Relaxed point defects in CdZn2Sn3N6 (I-4)

Each is one defect in a periodic cell, named by the atoms that it adds and removes. Nearby atoms may have rearranged, and its site needn't be the most stable one. Unless it was free, the lattice is the bulk crystal's, which may come from another functional.

One N vacancy (Cd8N47Sn24Zn16, charge -1), relaxed in r2SCAN+rVV10:
95
Lattice="0 9.6645 0 9.6645 4.8322 0 2.4161 -2.4161 -14.4297" pbc="T T T"
Sn 4.823 4.85 -14.401
Zn 7.212 7.238 -14.41
Zn 12.073 7.237 -14.422
N 3.543 -1.205 -13.309
N 6.023 1.194 -13.275
N 3.61 3.613 -13.26
N 10.863 10.864 -13.266
N 8.434 3.646 -13.249
N 10.846 6.049 -13.248
N 6.002 6.068 -13.226
N 8.433 8.469 -13.249
Zn 7.388 9.846 -12.262
Zn 2.401 0.001 -12.119
Sn 4.825 2.415 -12.088
Sn 9.683 2.448 -12.097
Zn 2.399 4.816 -12.111
Zn 7.22 4.871 -12.086
Sn 9.634 7.245 -12.058
Sn 4.814 7.349 -12.033
N 6.112 3.557 -10.954
N 3.505 6.08 -10.982
N 3.612 1.189 -10.938
N 10.927 3.602 -10.933
N 8.297 6.165 -10.909
N 10.967 8.361 -10.945
N 8.409 10.932 -10.948
Cd 4.981 9.481 -9.765
Sn 2.452 2.371 -9.67
Sn 7.24 2.406 -9.665
Cd 4.834 4.866 -9.651
Sn 2.4 7.236 -9.679
Sn 7.165 7.43 -9.655
Cd 9.608 4.877 -9.63
Cd 9.677 9.63 -9.62
N 6.102 1.234 -8.405
N 3.564 3.524 -8.376
N 8.379 3.516 -8.36
N 6.139 6.14 -8.369
N 10.969 6.105 -8.36
N 3.581 8.354 -8.407
N 10.944 10.958 -8.354
N 8.449 8.347 -8.282
Sn 2.452 -0.027 -7.236
Zn 4.84 2.39 -7.243
Sn 2.423 4.818 -7.225
Sn 7.249 4.835 -7.23
Zn 4.845 7.234 -7.227
Zn 9.7 7.212 -7.187
Sn 7.271 9.657 -7.208
Zn 9.668 12.077 -7.211
N 3.725 1.121 -6.079
N 1.14 3.69 -6.058
N 5.948 3.683 -6.092
N 8.556 5.939 -6.064
N 3.719 5.959 -6.083
N 1.14 8.524 -6.081
N 5.955 8.525 -6.073
N 8.552 10.806 -6.057
Cd 2.43 2.399 -4.787
Cd 7.245 2.419 -4.79
Sn 4.836 4.822 -4.774
Sn 9.679 4.812 -4.762
Cd 2.425 7.234 -4.794
Cd 7.254 7.235 -4.799
Sn 4.84 9.656 -4.764
Sn 9.672 9.657 -4.763
N 1.153 1.125 -3.469
N 3.683 3.702 -3.472
N 8.514 3.695 -3.468
N 1.157 5.959 -3.473
N 5.977 5.963 -3.479
N 3.678 8.531 -3.475
N 8.507 8.532 -3.477
N 5.981 10.797 -3.471
Sn 4.824 2.413 -2.331
Zn 2.421 4.837 -2.314
Zn 7.242 4.835 -2.328
Sn 4.827 7.248 -2.332
Sn 9.658 7.246 -2.337
Zn 2.415 9.658 -2.318
Zn 7.241 9.659 -2.322
Sn 9.666 12.069 -2.334
N 1.205 3.634 -1.169
N 6.038 3.627 -1.16
N 8.43 6.043 -1.171
N 1.205 8.453 -1.164
N 6.026 8.473 -1.155
N 3.614 10.865 -1.16
N 8.449 10.855 -1.16
N 3.613 6.047 -1.149
Sn 2.382 2.392 -0.006
Zn 9.641 4.816 -0.026
Zn 4.833 4.855 -0.017
Sn 7.234 7.257 0.001
Sn 7.252 12.075 -0.011

One Cd vacancy (Cd7N48Sn24Zn16, charge -1, atomic moments summing to 0.7 μB), loosely relaxed in r2SCAN+rVV10:
95
Lattice="0 9.6645 0 9.6645 4.8322 0 2.4161 -2.4161 -14.4297" pbc="T T T"
N 3.621 -1.201 -13.265
N 6.046 1.2 -13.266
N 3.619 3.628 -13.268
N 8.453 3.627 -13.272
N 6.051 6.034 -13.269
N 10.878 6.032 -13.278
N 8.457 8.461 -13.276
N 10.876 10.866 -13.27
Zn 2.411 0 -12.114
Sn 4.829 2.413 -12.102
Sn 9.662 2.413 -12.105
Zn 2.411 4.824 -12.113
Zn 7.249 4.826 -12.113
Sn 4.836 7.245 -12.104
Sn 9.667 7.243 -12.109
Zn 7.249 9.657 -12.117
N 3.545 1.266 -10.954
N 6.111 3.567 -10.955
N 10.941 3.567 -10.96
N 3.553 6.09 -10.963
N 8.386 6.093 -10.958
N 6.118 8.396 -10.956
N 10.946 8.39 -10.954
N 8.379 10.926 -10.958
Sn 2.416 2.414 -9.65
Sn 7.247 2.415 -9.667
Sn 2.416 7.246 -9.679
Sn 7.252 7.245 -9.667
Cd 4.837 0.006 -9.637
Cd 4.829 4.83 -9.624
Cd 9.668 4.832 -9.624
Cd 9.661 9.654 -9.636
N 6.115 1.303 -8.352
N 8.374 3.534 -8.355
N 6.124 6.128 -8.354
N 3.561 8.36 -8.381
N 8.383 8.358 -8.351
N 10.938 10.965 -8.381
N 3.539 3.544 -8.345
N 10.96 6.114 -8.344
Sn 2.421 -0.051 -7.189
Zn 4.825 2.424 -7.195
Sn 7.249 4.831 -7.194
Sn 2.415 4.879 -7.191
Zn 4.821 7.25 -7.196
Zn 9.673 7.237 -7.196
Sn 7.248 9.663 -7.203
Zn 9.677 12.077 -7.198
N 3.718 1.116 -6.079
N 1.119 3.711 -6.081
N 3.738 5.987 -6.108
N 1.096 8.504 -6.105
N 5.957 8.522 -6.07
N 8.541 10.805 -6.073
N 5.93 3.719 -6.049
N 8.57 5.941 -6.048
Cd 2.42 2.415 -4.809
Cd 7.234 2.417 -4.783
Sn 9.72 4.779 -4.752
Sn 4.783 4.887 -4.755
Cd 7.267 7.246 -4.784
Sn 4.777 9.599 -4.758
Sn 9.722 9.725 -4.766
N 1.161 1.137 -3.476
N 3.679 3.695 -3.479
N 8.521 3.692 -3.472
N 1.207 5.973 -3.478
N 5.981 5.973 -3.472
N 3.63 8.52 -3.477
N 8.537 8.554 -3.502
N 5.965 10.778 -3.502
Sn 4.832 2.404 -2.352
Sn 4.782 7.261 -2.374
Sn 9.669 7.259 -2.351
Sn 9.719 12.073 -2.371
Zn 7.251 4.833 -2.339
Zn 2.421 4.858 -2.35
Zn 2.422 9.637 -2.349
Zn 7.251 9.667 -2.348
N 1.218 3.632 -1.172
N 6.045 3.624 -1.177
N 3.627 6.03 -1.158
N 8.457 6.04 -1.177
N 1.211 8.468 -1.154
N 6.039 8.456 -1.188
N 3.618 10.866 -1.171
N 8.465 10.873 -1.188
Sn 2.417 2.415 -0.013
Zn 4.834 4.83 -0.016
Zn 9.664 4.836 -0.013
Sn 2.418 7.247 -0.008
Sn 7.241 7.25 -0.022
Zn 4.838 9.661 -0.024
Zn 9.664 9.668 -0.023
Sn 7.259 12.076 -0.023

One Sn vacancy (Cd8N48Sn23Zn16, charge -4), relaxed in r2SCAN+rVV10:
95
Lattice="0 9.6645 0 9.6645 4.8322 0 2.4161 -2.4161 -14.4297" pbc="T T T"
Sn 4.821 0.029 -14.428
Zn 2.417 2.415 -14.408
Sn 9.682 9.629 -14.428
N 3.62 -1.206 -13.258
N 8.451 3.632 -13.267
N 3.617 3.674 -13.261
N 6.053 6.028 -13.267
N 10.878 5.981 -13.264
N 10.881 10.865 -13.259
N 6.045 1.164 -13.207
N 8.453 8.492 -13.212
Zn 2.407 -0.007 -12.123
Sn 4.827 2.44 -12.136
Sn 9.668 2.432 -12.128
Zn 2.421 4.824 -12.122
Zn 7.248 4.826 -12.131
Sn 4.835 7.225 -12.13
Sn 9.669 7.214 -12.141
Zn 7.249 9.66 -12.081
N 3.559 1.271 -10.961
N 6.111 3.57 -10.954
N 3.549 6.098 -10.952
N 8.387 6.087 -10.952
N 10.929 8.383 -10.961
N 10.947 3.559 -10.945
N 6.102 8.373 -10.946
N 8.402 10.948 -10.947
Cd 4.824 -0.005 -9.653
Sn 2.413 2.412 -9.683
Sn 7.255 2.427 -9.675
Sn 2.418 7.243 -9.665
Sn 7.254 7.24 -9.671
Cd 4.842 4.841 -9.639
Cd 9.67 4.83 -9.63
Cd 9.67 9.66 -9.646
N 6.131 1.282 -8.392
N 3.538 3.547 -8.389
N 8.375 3.545 -8.357
N 6.121 6.137 -8.355
N 10.961 6.123 -8.363
N 3.551 8.36 -8.36
N 8.381 8.369 -8.365
N 10.952 10.956 -8.358
Sn 2.428 -0.008 -7.186
Zn 4.837 2.417 -7.244
Sn 2.434 4.834 -7.198
Sn 7.244 4.842 -7.179
Zn 9.666 7.241 -7.21
Zn 4.835 7.251 -7.183
Sn 7.24 9.662 -7.203
Zn 9.67 12.092 -7.206
N 3.752 1.15 -6.127
N 1.123 3.695 -6.083
N 5.921 3.682 -6.124
N 3.731 5.946 -6.066
N 8.56 5.983 -6.075
N 1.121 8.514 -6.073
N 5.944 8.551 -6.07
N 8.551 10.799 -6.085
Cd 2.431 2.372 -4.799
Cd 7.246 2.461 -4.802
Sn 9.672 4.833 -4.753
Sn 9.67 9.665 -4.765
Sn 4.879 4.858 -4.696
Cd 2.519 7.249 -4.689
Cd 7.161 7.249 -4.696
Sn 4.797 9.641 -4.701
N 1.101 1.181 -3.471
N 8.577 3.65 -3.476
N 3.668 3.659 -3.502
N 6.134 5.819 -3.523
N 1.174 5.931 -3.489
N 8.502 8.567 -3.491
N 3.554 8.675 -3.518
N 6.007 10.84 -3.508
Sn 4.836 2.414 -2.338
Zn 2.455 4.827 -2.312
Zn 7.241 4.802 -2.326
Sn 9.6 7.257 -2.323
Zn 2.435 9.685 -2.324
Zn 7.221 9.674 -2.318
Sn 9.737 12.072 -2.324
N 1.167 3.612 -1.159
N 8.503 10.881 -1.164
N 6.062 3.584 -1.14
N 3.569 5.845 -1.102
N 8.43 6.015 -1.143
N 1.24 8.476 -1.139
N 6.109 8.656 -1.103
N 3.61 10.906 -1.142
Sn 2.533 7.204 -0.107
Sn 7.136 7.287 -0.113
Zn 0.002 -0.001 -0.013
Zn 4.834 4.846 -0.045
Zn 4.838 9.651 -0.043

One Sn vacancy (Cd8N48Sn23Zn16, charge -3, atomic moments summing to 0.7 μB), loosely relaxed in r2SCAN+rVV10:
95
Lattice="0 9.6645 0 9.6645 4.8322 0 2.4161 -2.4161 -14.4297" pbc="T T T"
Zn 12.076 7.24 -14.413
Sn 9.691 9.632 -14.427
N 3.628 -1.204 -13.259
N 8.457 3.632 -13.274
N 3.649 3.664 -13.283
N 6.062 6.034 -13.263
N 10.886 5.99 -13.264
N 10.894 10.868 -13.265
N 6.049 1.193 -13.238
N 8.462 8.496 -13.218
Zn 2.408 -0.004 -12.124
Sn 4.838 2.438 -12.116
Sn 9.679 2.432 -12.126
Zn 2.435 4.829 -12.124
Zn 7.263 4.825 -12.123
Sn 4.844 7.243 -12.113
Sn 9.673 7.222 -12.136
Zn 7.265 9.674 -12.095
N 3.563 1.274 -10.963
N 6.12 3.575 -10.952
N 3.559 6.101 -10.956
N 8.391 6.094 -10.955
N 6.117 8.394 -10.955
N 10.949 8.39 -10.973
N 8.404 10.956 -10.952
N 10.953 3.565 -10.949
Sn 2.414 2.415 -9.678
Sn 7.262 2.429 -9.666
Sn 2.419 7.244 -9.668
Sn 7.26 7.249 -9.672
Cd 9.673 9.66 -9.654
Cd 4.829 -0.002 -9.642
Cd 4.845 4.843 -9.63
Cd 9.671 4.832 -9.63
N 6.134 1.285 -8.384
N 3.542 3.546 -8.385
N 8.377 3.553 -8.353
N 6.122 6.147 -8.36
N 10.957 6.129 -8.362
N 3.55 8.361 -8.363
N 8.387 8.373 -8.365
N 10.949 10.958 -8.362
Sn 2.427 -0.005 -7.19
Zn 4.836 2.413 -7.237
Sn 2.428 4.833 -7.203
Sn 7.243 4.852 -7.183
Zn 9.659 7.24 -7.2
Zn 4.834 7.255 -7.185
Sn 7.238 9.656 -7.198
Zn 9.668 12.092 -7.206
N 3.753 1.142 -6.121
N 1.122 3.696 -6.082
N 5.923 3.69 -6.121
N 3.725 5.949 -6.07
N 8.536 5.997 -6.053
N 1.114 8.521 -6.078
N 5.945 8.542 -6.06
N 8.548 10.8 -6.084
Cd 2.429 2.367 -4.811
Cd 7.239 2.454 -4.805
Sn 9.667 4.837 -4.76
Sn 9.661 9.66 -4.771
Sn 4.863 4.849 -4.711
Cd 7.13 7.243 -4.657
Cd 2.51 7.255 -4.706
Sn 4.793 9.629 -4.696
N 1.104 1.18 -3.478
N 3.665 3.654 -3.501
N 8.57 3.655 -3.479
N 6.085 5.809 -3.486
N 1.168 5.933 -3.494
N 3.568 8.641 -3.497
N 8.499 8.566 -3.485
N 6.003 10.833 -3.503
Zn 2.415 4.785 -2.365
Sn 4.84 2.409 -2.339
Zn 7.25 4.803 -2.325
Sn 9.609 7.259 -2.334
Zn 2.443 9.687 -2.346
Zn 7.203 9.655 -2.308
Sn 9.718 12.065 -2.335
N 1.18 3.618 -1.16
N 1.234 8.479 -1.161
N 8.499 10.875 -1.163
N 6.069 3.584 -1.146
N 8.441 6.023 -1.147
N 6.08 8.615 -1.118
N 3.612 10.9 -1.146
N 3.502 5.775 -1.045
Sn 2.488 7.266 -0.067
Sn 7.153 7.293 -0.107
Zn 4.849 9.649 -0.053
Zn 0.002 0.01 -0.016
Sn 2.41 2.435 -0.002
Zn 4.889 4.816 -0.023

One interstitial N atom (Cd8N49Sn24Zn16, charge +1, atomic moments summing to 1.5 μB), loosely relaxed in r2SCAN+rVV10:
97
Lattice="0 9.6645 0 9.6645 4.8322 0 2.4161 -2.4161 -14.4297" pbc="T T T"
Zn 12.074 7.257 -14.411
N 2.83 -1.204 -13.282
N 3.62 3.63 -13.263
N 8.495 3.63 -13.267
N 6.116 5.971 -13.291
N 10.812 6.105 -13.264
N 8.383 8.461 -13.268
N 10.816 10.797 -13.267
N 4.138 -1.182 -13.227
N 6.121 1.273 -13.244
Sn 4.825 2.421 -12.092
Sn 9.666 2.394 -12.091
Zn 2.406 4.821 -12.122
Zn 7.297 4.776 -12.093
Sn 9.603 7.293 -12.079
Zn 7.259 9.683 -12.076
Sn 5.059 7.087 -11.951
Zn 2.151 0.166 -11.924
N 3.529 1.265 -10.955
N 3.554 6.098 -10.974
N 10.932 8.41 -10.951
N 6.106 3.568 -10.944
N 10.884 3.55 -10.885
N 8.375 6.09 -10.934
N 6.191 8.398 -10.881
N 8.382 10.934 -10.936
Sn 2.402 2.435 -9.656
Sn 7.241 2.414 -9.655
Sn 2.431 7.253 -9.664
Cd 4.829 0.002 -9.644
Cd 4.833 4.819 -9.6
Cd 9.629 4.835 -9.571
Sn 7.309 7.24 -9.586
Cd 9.668 9.682 -9.616
N 6.11 1.289 -8.358
N 10.952 6.135 -8.352
N 3.561 8.369 -8.363
N 10.964 10.97 -8.36
N 3.547 3.529 -8.35
N 8.361 3.52 -8.332
N 6.12 6.126 -8.34
N 8.423 8.378 -8.311
Sn 2.422 -0.003 -7.219
Zn 4.83 2.404 -7.211
Sn 2.416 4.836 -7.212
Sn 7.241 4.823 -7.188
Zn 9.688 7.245 -7.181
Zn 4.835 7.255 -7.212
Sn 7.251 9.672 -7.203
Zn 9.674 12.081 -7.217
N 3.718 1.123 -6.073
N 1.14 3.697 -6.061
N 5.934 3.69 -6.066
N 3.708 5.979 -6.082
N 8.553 5.959 -6.064
N 1.122 8.532 -6.078
N 5.961 8.521 -6.074
N 8.567 10.795 -6.078
Cd 2.424 2.401 -4.794
Sn 4.814 4.841 -4.782
Sn 9.673 4.826 -4.763
Cd 7.26 7.247 -4.789
Cd 2.416 7.256 -4.796
Sn 4.835 9.648 -4.775
Sn 9.675 9.659 -4.77
Cd 7.27 12.083 -4.822
N 1.161 1.125 -3.473
N 3.681 3.698 -3.486
N 8.518 3.692 -3.48
N 1.157 5.964 -3.483
N 5.964 5.97 -3.502
N 3.675 8.539 -3.474
N 8.539 8.523 -3.481
N 6.027 10.772 -3.52
Sn 4.89 2.41 -2.418
Zn 2.422 4.848 -2.352
Zn 7.215 4.828 -2.38
Sn 9.676 7.238 -2.34
Sn 4.829 7.25 -2.349
Zn 7.268 9.643 -2.346
Zn 2.413 9.668 -2.324
Sn 9.655 12.057 -2.348
N 1.21 3.631 -1.152
N 6.042 3.623 -1.192
N 3.617 6.037 -1.175
N 8.385 6.05 -1.241
N 1.191 8.464 -1.164
N 6.046 8.464 -1.19
N 8.446 10.849 -1.169
N 3.681 10.87 -1.227
Zn 9.411 4.664 -0.187
Sn 2.633 2.572 -0.134
Zn 4.887 4.882 -0.024
Sn 2.407 7.243 -0.009
Sn 7.249 7.269 -0.015
Zn 4.842 9.647 -0.037
Sn 7.196 12.033 -0.023

One interstitial N atom (Cd8N49Sn24Zn16, charge +3), loosely relaxed in r2SCAN+rVV10:
97
Lattice="0 9.6645 0 9.6645 4.8322 0 2.4161 -2.4161 -14.4297" pbc="T T T"
Zn 7.243 7.237 -14.424
N 3.504 -1.171 -13.37
N 6.015 1.238 -13.299
N 8.458 3.597 -13.283
N 6.013 6.019 -13.276
N 10.897 6.006 -13.295
N 8.442 8.47 -13.265
N 10.88 10.853 -13.262
N 3.599 3.623 -13.249
Sn 4.664 7.23 -12.28
Zn 7.236 4.782 -12.207
Sn 9.724 7.259 -12.19
Zn 7.24 9.738 -12.221
Zn 2.394 -0.003 -12.121
Sn 4.808 2.402 -12.105
Sn 9.666 2.403 -12.107
Zn 2.391 4.814 -12.119
N 5.883 8.515 -11.209
N 8.416 6.07 -11.084
N 3.513 1.269 -10.955
N 6.121 3.593 -10.957
N 8.363 10.905 -10.956
N 10.927 3.574 -10.949
N 3.535 6.123 -10.947
N 10.92 8.382 -10.932
Sn 7.086 7.292 -10.228
Cd 4.708 4.741 -9.771
Cd 4.787 0.013 -9.652
Sn 2.382 2.388 -9.653
Sn 7.256 2.43 -9.692
Cd 9.641 4.862 -9.664
Sn 2.385 7.262 -9.665
Cd 9.691 9.687 -9.668
N 7.963 8.472 -8.646
N 6.041 1.368 -8.409
N 3.542 3.542 -8.369
N 8.45 3.479 -8.378
N 3.551 8.358 -8.359
N 10.949 10.934 -8.36
N 10.928 6.104 -8.324
N 7.115 6.452 -8.206
N 7.946 7.389 -7.843
Sn 2.416 -0.018 -7.178
Zn 4.786 2.449 -7.204
Sn 2.407 4.816 -7.21
Zn 9.726 12.043 -7.193
Sn 7.099 9.862 -7.142
Sn 7.484 4.653 -7.029
Zn 4.625 7.42 -6.992
Zn 9.851 7.007 -6.894
N 3.725 1.129 -6.066
N 1.118 3.694 -6.055
N 5.969 3.679 -6.082
N 3.757 5.919 -6.096
N 8.549 10.802 -6.075
N 1.164 8.473 -6.036
N 5.953 8.548 -6.05
N 8.645 5.814 -5.828
Cd 7.269 7.223 -4.777
Cd 2.434 2.403 -4.742
Sn 4.869 4.816 -4.744
Cd 2.449 7.183 -4.74
Sn 9.646 9.646 -4.746
Sn 4.804 9.675 -4.7
Cd 7.256 12.064 -4.7
Sn 9.79 4.699 -4.584
N 3.708 3.689 -3.483
N 1.154 5.929 -3.481
N 5.996 5.962 -3.477
N 3.673 8.509 -3.454
N 8.5 8.52 -3.476
N 1.216 1.126 -3.401
N 8.53 3.621 -3.391
N 5.982 10.783 -3.447
Sn 4.831 2.408 -2.307
Zn 2.435 4.81 -2.337
Zn 7.246 4.815 -2.322
Sn 4.841 7.231 -2.321
Sn 9.662 7.244 -2.331
Zn 7.239 9.631 -2.299
Sn 9.677 11.995 -2.276
Zn 2.443 9.641 -2.25
N 1.211 3.645 -1.194
N 6.048 3.626 -1.166
N 3.623 6.008 -1.181
N 8.429 6.027 -1.204
N 1.212 8.423 -1.155
N 6.031 8.45 -1.147
N 8.434 10.813 -1.135
N 3.628 10.866 -1.131
Zn 9.611 4.807 -0.079
Sn 2.392 2.432 -0.029
Zn 0.012 4.806 -0.012
Zn 4.835 4.827 -0.029
Sn 2.415 7.198 -0.017
Sn 7.249 7.225 -0.018
Sn 7.249 12.077 -0.015

One interstitial N atom (Cd8N49Sn24Zn16, charge -1), loosely relaxed in r2SCAN+rVV10:
97
Lattice="0 9.6645 0 9.6645 4.8322 0 2.4161 -2.4161 -14.4297" pbc="T T T"
N 3.567 -1.201 -13.349
N 6.05 1.236 -13.316
N 3.62 3.606 -13.29
N 8.474 3.645 -13.29
N 6.026 6.004 -13.316
N 10.87 6.046 -13.268
N 8.461 8.471 -13.318
N 10.898 10.867 -13.315
Sn 4.645 7.104 -12.21
Zn 7.379 9.837 -12.222
Zn 2.451 0.031 -12.125
Sn 4.849 2.422 -12.103
Sn 9.757 2.481 -12.134
Zn 2.339 4.748 -12.14
Zn 7.235 4.823 -12.118
Sn 9.609 7.237 -12.103
N 3.577 1.273 -10.959
N 6.13 3.559 -10.956
N 11.035 3.597 -10.961
N 3.439 5.957 -10.988
N 8.369 6.053 -10.954
N 10.902 8.353 -10.955
N 8.508 11.032 -10.984
N 5.587 7.919 -10.654
N 6.723 8.852 -10.713
Sn 2.42 2.419 -9.676
Sn 7.288 2.4 -9.691
Sn 2.469 7.229 -9.678
Cd 9.699 4.809 -9.647
Cd 4.88 4.882 -9.645
Sn 7.347 7.228 -9.588
Cd 9.632 9.65 -9.644
Cd 4.802 0.065 -9.545
N 3.575 3.538 -8.382
N 8.42 3.51 -8.363
N 10.971 6.117 -8.357
N 10.967 10.949 -8.38
N 6.158 1.335 -8.327
N 6.187 6.092 -8.298
N 3.556 8.335 -8.314
N 8.482 8.334 -8.238
Sn 2.422 -0.022 -7.207
Zn 4.841 2.431 -7.214
Sn 2.44 4.83 -7.234
Sn 7.297 4.78 -7.185
Zn 4.88 7.231 -7.219
Zn 9.733 7.221 -7.151
Sn 7.293 9.667 -7.218
Zn 9.707 12.064 -7.228
N 3.727 1.13 -6.083
N 3.746 5.951 -6.084
N 1.133 8.511 -6.055
N 5.981 8.538 -6.079
N 8.582 10.807 -6.065
N 1.182 3.697 -6.048
N 5.974 3.67 -6.049
N 8.586 5.931 -6.044
Cd 2.449 2.396 -4.78
Sn 4.851 4.822 -4.77
Cd 2.452 7.229 -4.807
Cd 7.277 7.242 -4.818
Sn 4.852 9.663 -4.782
Sn 9.697 9.659 -4.776
Cd 7.275 12.058 -4.78
Sn 9.693 4.806 -4.74
N 1.174 1.123 -3.467
N 3.708 3.689 -3.479
N 8.526 3.686 -3.465
N 1.185 5.953 -3.488
N 6.003 5.969 -3.499
N 3.698 8.533 -3.493
N 8.535 8.53 -3.496
N 5.997 10.783 -3.48
Sn 4.854 7.252 -2.358
Sn 9.686 12.056 -2.355
Sn 4.853 2.406 -2.34
Zn 2.44 4.813 -2.344
Zn 7.255 4.836 -2.348
Sn 9.681 7.252 -2.35
Zn 2.441 9.654 -2.329
Zn 7.268 9.655 -2.344
N 1.228 3.629 -1.182
N 6.066 3.629 -1.19
N 3.648 6.018 -1.206
N 8.443 6.048 -1.206
N 1.231 8.44 -1.195
N 6.051 8.471 -1.185
N 8.476 10.848 -1.192
N 3.63 10.866 -1.179
Zn 9.646 4.822 -0.09
Sn 2.429 2.412 -0.015
Zn 4.869 4.844 -0.033
Sn 2.421 7.197 -0.049
Sn 7.261 7.267 -0.025
Zn 9.665 9.646 -0.014
Zn 4.826 9.665 -0.016
Sn 7.273 12.072 -0.04

One interstitial N atom (Cd8N49Sn24Zn16, charge -3), loosely relaxed in r2SCAN+rVV10:
97
Lattice="0 9.6645 0 9.6645 4.8322 0 2.4161 -2.4161 -14.4297" pbc="T T T"
Zn 7.244 2.419 -14.416
Sn 9.656 9.674 -14.414
N 3.595 -1.172 -13.291
N 6.025 1.222 -13.27
N 3.642 3.636 -13.308
N 8.447 3.634 -13.273
N 6.044 6.044 -13.282
N 10.861 6.036 -13.311
N 8.411 8.47 -13.295
N 10.87 10.911 -13.308
Zn 2.42 4.855 -12.17
Zn 2.407 0.059 -12.109
Sn 4.795 2.425 -12.08
Sn 9.67 2.428 -12.101
Zn 7.246 4.84 -12.114
Sn 4.803 7.261 -12.137
Sn 9.655 7.263 -12.125
Zn 7.226 9.672 -12.122
N 10.983 8.412 -11.156
N 6.124 3.569 -10.987
N 10.961 3.588 -11.011
N 3.534 6.12 -10.993
N 8.362 6.115 -10.973
N 6.067 8.416 -11.009
N 8.361 10.954 -10.979
N 3.499 1.316 -10.938
Cd 4.822 0.063 -9.661
Sn 7.227 2.425 -9.66
Cd 4.8 4.831 -9.671
Cd 9.643 4.814 -9.661
Sn 2.441 7.313 -9.674
Sn 7.177 7.258 -9.696
Cd 9.639 9.709 -9.69
Sn 2.33 2.481 -9.559
N 1.405 0.981 -8.392
N 8.363 3.528 -8.355
N 6.112 6.076 -8.382
N 3.709 8.314 -8.377
N 8.181 8.381 -8.383
N 10.725 8.42 -8.447
N 6.117 1.311 -8.347
N 3.752 3.498 -8.327
N 10.969 11.18 -8.339
Sn 2.307 4.746 -7.328
Zn 9.768 7.244 -7.259
Sn 2.51 -0.149 -7.191
Zn 4.882 2.409 -7.173
Sn 7.258 4.837 -7.219
Zn 4.863 7.163 -7.201
Sn 7.201 9.657 -7.196
Zn 9.659 12.109 -7.191
N 3.676 5.907 -6.116
N 8.602 5.982 -6.111
N 8.54 10.778 -6.053
N 3.753 1.082 -6.044
N 6.009 3.7 -6.017
N 1.151 8.491 -5.989
N 5.94 8.493 -6.021
N 1.198 3.703 -5.827
Sn 4.803 4.825 -4.795
Sn 9.69 4.844 -4.769
Cd 2.44 7.163 -4.78
Cd 7.292 7.225 -4.805
Cd 7.274 12.065 -4.763
Cd 2.478 2.359 -4.749
Sn 4.846 9.633 -4.72
Sn 9.665 9.674 -4.706
N 8.517 3.726 -3.47
N 5.978 5.959 -3.504
N 1.154 1.115 -3.437
N 3.702 3.709 -3.444
N 1.134 5.991 -3.405
N 3.667 8.51 -3.45
N 8.478 8.537 -3.437
N 5.987 10.795 -3.444
Sn 4.845 2.43 -2.319
Zn 2.417 4.835 -2.322
Zn 7.234 4.841 -2.341
Sn 4.845 7.232 -2.344
Sn 9.664 7.256 -2.342
Zn 2.425 9.661 -2.309
Zn 7.246 9.67 -2.296
Sn 9.658 12.121 -2.307
N 1.207 3.638 -1.171
N 6.049 3.646 -1.155
N 3.637 6.028 -1.171
N 8.44 6.038 -1.192
N 6.032 8.457 -1.165
N 3.617 10.881 -1.167
N 8.443 10.889 -1.155
N 1.221 8.482 -1.142
Sn 2.411 2.434 -0.006
Zn 9.657 4.864 -0.02
Sn 2.437 7.248 -0.017
Sn 7.244 7.24 -0.014
Zn 4.823 9.667 -0.015
Zn 9.659 9.677 -0.003
